Relaxed surfaces of Cd2Cu3O5 (Cmmm)

Miller indices refer to the conventional cell with roughly a = 3.9 Å, b = 19.1 Å, c = 3.2 Å. A slab's termination, or an adsorbate's site, needn't be the most stable one. Unless it was free, the lattice is the bulk crystal's, which may come from another functional.

A (001) slab (16 Cd, 24 Cu and 40 O atoms), relaxed in r2SCAN with the first 36 atoms held:
80
Lattice="7.7008 0 0 1.9253 9.5503 0 0 0 26.9158" pbc="T T F"
O 0 0 11.891
Cu 1.925 0 11.891
O 3.85 0 11.891
Cu 5.776 0 11.891
O 1.926 1.909 11.891
O 5.776 1.909 11.891
Cu 1.925 3.807 11.891
O 3.85 3.822 11.891
Cu 5.776 3.807 11.891
O 7.7 3.822 11.891
O 1.926 5.728 11.891
Cu 3.851 5.743 11.891
O 5.776 5.728 11.891
Cu 7.701 5.743 11.891
O 3.85 7.641 11.891
O 7.7 7.641 11.891
Cd 3.85 1.921 13.458
Cd 7.701 1.921 13.458
Cd 1.925 7.63 13.458
Cd 5.776 7.63 13.458
O 0 0 15.025
Cu 1.925 0 15.025
O 3.85 0 15.025
Cu 5.776 0 15.025
O 1.926 1.909 15.025
O 5.776 1.909 15.025
Cu 1.925 3.807 15.025
O 3.85 3.822 15.025
Cu 5.776 3.807 15.025
O 7.7 3.822 15.025
O 1.926 5.728 15.025
Cu 3.851 5.743 15.025
O 5.776 5.728 15.025
Cu 7.701 5.743 15.025
O 3.85 7.641 15.025
O 7.7 7.641 15.025
O 6.602 9.54 6.865
Cd 3.87 1.871 7.284
Cd 5.865 7.631 7.272
O 5.815 5.622 8.136
O 3.838 3.898 8.159
Cu 7.911 9.54 8.281
Cu 5.808 3.723 8.426
Cu 3.853 5.808 8.43
Cu 1.941 3.756 8.657
Cu 7.724 5.745 8.657
Cu 3.706 9.529 8.717
O 2.214 1.793 8.811
O 7.716 3.822 8.756
O 1.959 5.685 8.777
O 4.154 7.716 8.792
O 5.59 1.863 8.857
O 7.527 7.664 8.869
O 9.577 9.54 9.087
Cd 7.627 1.96 10.231
Cd 1.869 7.575 10.235
Cd 3.882 1.952 10.415
Cd 5.804 7.599 10.414
Cd 7.732 1.952 16.5
Cd 1.954 7.599 16.502
Cd 3.776 1.96 16.685
Cd 5.719 7.575 16.681
O 5.726 9.54 17.829
O 3.676 7.664 18.047
O 6.064 1.793 18.105
O 1.74 1.863 18.059
O 5.809 5.685 18.139
O 8.005 7.716 18.123
O 3.865 3.822 18.16
Cu 7.557 9.529 18.199
Cu 5.791 3.756 18.259
Cu 3.874 5.745 18.259
Cu 1.958 3.723 18.49
Cu 7.704 5.808 18.486
Cu 4.06 9.54 18.635
O 7.688 3.898 18.757
O 1.965 5.622 18.78
Cd 7.721 1.871 19.632
Cd 2.015 7.631 19.644
O 2.751 9.54 20.051

A (001) slab (16 Cd, 24 Cu and 40 O atoms), relaxed in r2SCAN with the first 40 atoms held:
80
Lattice="7.7008 0 0 1.9253 9.5503 0 0 0 25.3488" pbc="T T F"
Cd 3.85 1.921 10.324
Cd 7.701 1.921 10.324
Cd 1.925 7.63 10.324
Cd 5.776 7.63 10.324
O 0 0 11.891
Cu 1.925 0 11.891
O 3.85 0 11.891
Cu 5.776 0 11.891
O 1.926 1.909 11.891
O 5.776 1.909 11.891
Cu 1.925 3.807 11.891
O 3.85 3.822 11.891
Cu 5.776 3.807 11.891
O 7.7 3.822 11.891
O 1.926 5.728 11.891
Cu 3.851 5.743 11.891
O 5.776 5.728 11.891
Cu 7.701 5.743 11.891
O 3.85 7.641 11.891
O 7.7 7.641 11.891
Cd 3.85 1.921 13.458
Cd 7.701 1.921 13.458
Cd 1.925 7.63 13.458
Cd 5.776 7.63 13.458
O 0 0 15.025
Cu 1.925 0 15.025
O 3.85 0 15.025
Cu 5.776 0 15.025
O 1.926 1.909 15.025
O 5.776 1.909 15.025
Cu 1.925 3.807 15.025
O 3.85 3.822 15.025
Cu 5.776 3.807 15.025
O 7.7 3.822 15.025
O 1.926 5.728 15.025
Cu 3.851 5.743 15.025
O 5.776 5.728 15.025
Cu 7.701 5.743 15.025
O 3.85 7.641 15.025
O 7.7 7.641 15.025
Cd 3.851 1.484 7.133
Cd 7.701 1.489 7.135
Cd 1.925 8.066 7.133
Cd 5.775 8.061 7.135
O 1.927 1.881 8.398
O 5.775 1.882 8.399
O 3.848 7.669 8.398
O 7.701 7.669 8.399
Cu 1.927 3.788 8.581
O 3.85 3.82 8.599
Cu 5.776 3.789 8.58
O 7.701 3.817 8.596
O 1.925 5.731 8.599
O 5.776 5.733 8.596
Cu 3.849 5.763 8.581
Cu 7.7 5.761 8.58
Cu 1.925 0 8.867
Cu 5.776 0 8.867
O 0 0.001 9.086
O 3.851 -0.001 9.086
Cd 3.85 1.89 16.718
Cd 7.701 1.89 16.718
Cd 1.925 7.661 16.718
Cd 5.776 7.661 16.718
O 0 0 18.033
O 3.851 0 18.033
O 1.925 1.893 17.953
O 5.775 1.893 17.953
O 3.85 7.658 17.953
O 7.701 7.658 17.953
Cu 1.925 0 18.301
Cu 5.776 0 18.301
Cu 1.925 3.702 18.393
Cu 5.776 3.702 18.393
O 3.85 3.983 18.393
O 7.701 3.983 18.393
O 1.925 5.568 18.393
O 5.776 5.567 18.393
Cu 3.851 5.849 18.393
Cu 7.701 5.849 18.393

A (041) slab (16 Cd, 24 Cu and 40 O atoms, net moment 0.3 μB), relaxed in r2SCAN with the first 32 atoms held:
80
Lattice="7.7008 0 0 1.9253 11.4234 0 0 0 24.8603" pbc="T T F"
O 1.925 6.881 10.86
Cu 3.85 6.868 10.851
O 5.775 6.881 10.86
Cu 7.701 6.868 10.851
Cd 1.925 4.431 11.127
Cd 5.776 4.431 11.127
O 1.925 1.966 11.383
Cu 3.851 1.966 11.383
O 5.776 1.966 11.383
Cu 7.701 1.966 11.383
Cd 3.851 10.924 11.639
Cd 7.701 10.924 11.639
Cu 1.925 8.487 11.914
O 3.851 8.474 11.906
Cu 5.776 8.487 11.914
O 7.702 8.474 11.906
O 3.851 3.562 12.43
O 7.701 3.562 12.43
O 1.925 10.074 12.955
O 5.775 10.074 12.955
Cu 3.85 5.148 13.472
Cu 7.701 5.148 13.472
O 1.925 5.161 13.48
O 5.775 5.161 13.48
Cd 1.925 2.712 13.747
Cd 5.776 2.712 13.747
O 1.925 0.246 14.003
Cu 3.851 0.246 14.003
O 5.776 0.246 14.003
Cu 7.701 0.246 14.003
Cd 3.851 9.204 14.259
Cd 7.701 9.204 14.259
O 7.699 7.035 7.503
Cu 7.7 8.805 7.983
O 7.699 2.151 8.143
O 1.981 8.915 8.108
Cu 3.853 8.916 8.051
O 5.721 8.922 8.106
O 3.855 2.237 8.499
Cd 1.774 6.409 8.471
Cd 5.923 6.409 8.469
Cu 3.853 4.043 8.742
Cu 7.698 3.85 8.824
Cd 1.897 1.524 8.879
Cd 5.804 1.489 8.865
O 1.957 4.08 8.868
O 5.745 4.086 8.867
O 7.699 10.494 8.907
O 3.849 5.939 9.058
O 3.851 10.556 9.118
Cu 1.915 10.431 9.197
Cu 5.785 10.432 9.208
O 7.702 5.199 10.099
O 3.88 0.181 10.645
O 7.667 0.21 10.608
Cu 5.782 6.688 14.636
O 3.837 6.765 14.568
O 7.728 6.774 14.554
O 3.778 1.979 14.78
Cu 1.932 6.501 14.876
O 7.763 1.302 15.679
O 5.82 3.086 16.057
O 5.79 7.959 16.072
Cu 3.887 3.258 16.171
Cu 7.721 3.118 16.288
Cd 2.079 0.739 16.379
Cd 5.715 0.729 16.355
O 1.946 3.136 16.44
O 3.777 9.612 16.46
O 7.829 9.594 16.453
Cu 1.952 9.682 16.538
Cu 5.804 9.762 16.654
O 1.941 6.823 16.852
Cd 4.019 7.174 16.977
Cd 7.567 7.176 16.962
Cu 1.955 4.929 17.091
O 3.902 0.074 17.247
O 7.675 4.819 17.184
Cu 5.813 4.895 17.224
O 3.942 4.834 17.278

A (021) slab (16 Cd, 24 Cu and 40 O atoms, net moment 0.6 μB), relaxed in r2SCAN with the first 32 atoms held:
80
Lattice="7.7008 0 0 -1.9251 10.0513 0 0 0 26.5857" pbc="T T F"
Cu 0 8.586 11.058
O 1.925 8.586 11.058
Cu 3.851 8.586 11.058
O 5.776 8.586 11.058
O 1.926 0.348 11.653
O 5.776 0.348 11.653
Cd 1.925 6.272 11.948
Cd 5.776 6.272 11.948
O -0.001 2.166 12.249
Cu 1.925 2.151 12.245
O 3.85 2.166 12.249
Cu 5.776 2.151 12.245
Cu 0 3.991 12.848
O 1.926 3.977 12.844
Cu 3.851 3.991 12.848
O 5.776 3.977 12.844
Cd 1.925 9.922 13.145
Cd 5.776 9.922 13.145
O 0 5.795 13.44
O 3.85 5.795 13.44
Cu 0 7.608 14.035
O 1.925 7.608 14.035
Cu 3.851 7.608 14.035
O 5.776 7.608 14.035
O 0.001 9.422 14.631
O 3.851 9.422 14.631
Cd 1.925 5.295 14.925
Cd 5.776 5.295 14.925
O -0.001 1.189 15.227
Cu 1.925 1.174 15.222
O 3.85 1.189 15.227
Cu 5.776 1.174 15.222
Cd 0.021 1.34 7.491
O 5.78 9.103 7.718
Cu 0.023 9.226 7.979
Cu 3.834 9.25 7.976
O 1.929 9.14 8.08
O 0.01 3.344 8.612
O 1.784 1.242 8.821
O 5.937 1.243 8.805
Cu 5.777 3.139 8.933
Cu 1.939 3.134 8.986
Cd 5.766 7.332 9.048
Cd 1.941 7.252 9.082
O 3.861 3.13 9.216
O 5.768 5.055 9.334
Cu -0.013 5.042 9.494
O 1.927 5.036 9.491
Cu 3.868 4.946 9.74
Cd 3.859 0.849 9.901
Cd 0.003 0.85 10.306
O -0.037 6.717 10.448
O 3.886 6.74 10.412
Cu 0.01 3.017 15.838
O 1.924 2.94 15.877
Cu 3.844 3.027 15.851
O 5.782 2.975 15.872
Cd 1.923 8.983 16.028
O 0.059 4.875 16.129
O 3.792 4.883 16.125
Cd 5.78 8.775 16.271
O 5.777 6.501 16.983
Cu -0.002 6.456 17.171
Cu 3.85 6.457 17.162
O 0.187 8.373 17.44
O 3.659 8.359 17.425
O 1.922 6.202 17.73
Cd 5.785 4.17 18.035
Cd 1.924 4.017 18.143
O 0.018 0.069 18.273
Cu -0.004 10.02 18.339
Cu 3.863 9.993 18.329
O 3.833 0.003 18.791
Cu -0.024 1.877 18.812
O 1.911 1.719 18.923
O 5.794 1.68 18.936
O 3.903 3.678 18.931
Cd 1.926 7.909 18.948
Cu 3.882 1.877 19.021
O -0.046 3.681 18.964

A (111) slab (12 Cd, 18 Cu and 30 O atoms, net moment 1.1 μB), relaxed in r2SCAN with the first 22 atoms held:
60
Lattice="4.9646 0 0 1.4932 9.6273 0 0 0 28.364" pbc="T T F"
O 3.453 4.762 11.529
O 3.453 8.553 12.012
O 1.959 2.718 12.495
Cu 1.96 4.623 12.737
O 1.959 6.506 12.977
Cd 4.442 6.495 12.975
Cu 1.96 8.4 13.218
O 0.467 0.666 13.459
Cd 2.949 0.678 13.46
Cu 0.466 2.549 13.699
O 5.432 4.455 13.941
O 5.431 8.246 14.423
O 3.937 2.411 14.906
Cu 3.938 4.317 15.148
Cd 1.456 6.188 15.387
O 3.938 6.199 15.388
Cu 3.938 8.093 15.629
O 2.445 0.359 15.87
Cd 4.927 0.371 15.872
Cu 2.445 2.242 16.11
O 2.445 4.148 16.352
O 2.445 7.94 16.835
O 4.56 9.129 7.589
O 2.761 3.322 7.722
Cu 2.865 5.134 8.036
Cd 5.422 7.273 8.209
O 2.928 6.963 8.304
Cd 3.729 1.399 8.384
Cu 2.934 8.972 8.439
Cu 1.199 3.129 8.647
O 1.162 1.279 8.681
O 0.997 5.036 8.675
O 1.596 8.766 9.795
O 4.804 3.103 9.952
Cu 4.807 4.97 10.192
Cd 2.465 6.829 10.617
O 5.008 6.781 10.645
Cu 4.934 8.715 10.796
Cd 0.907 0.986 10.987
O 3.411 0.985 11.019
Cu 3.393 2.851 11.226
O 1.002 2.067 17.374
Cu 0.983 4.009 17.574
Cd 3.487 5.775 17.746
O 5.822 5.911 17.721
Cd 1.98 0.071 18.189
O 4.26 0.048 18.25
Cu 6.091 7.737 18.253
Cu 4.55 1.916 18.676
O 4.525 3.811 18.812
O 3.039 5.743 19.979
O 5.26 7.487 20.021
Cu 3.198 3.821 20.217
Cu 3.225 7.579 20.234
O 3.507 1.891 20.29
Cd 5.676 5.341 20.262
O 3.028 9.481 20.456
Cu 1.557 1.757 20.748
Cd 5.696 9.491 20.669
O 1.588 3.557 21.146
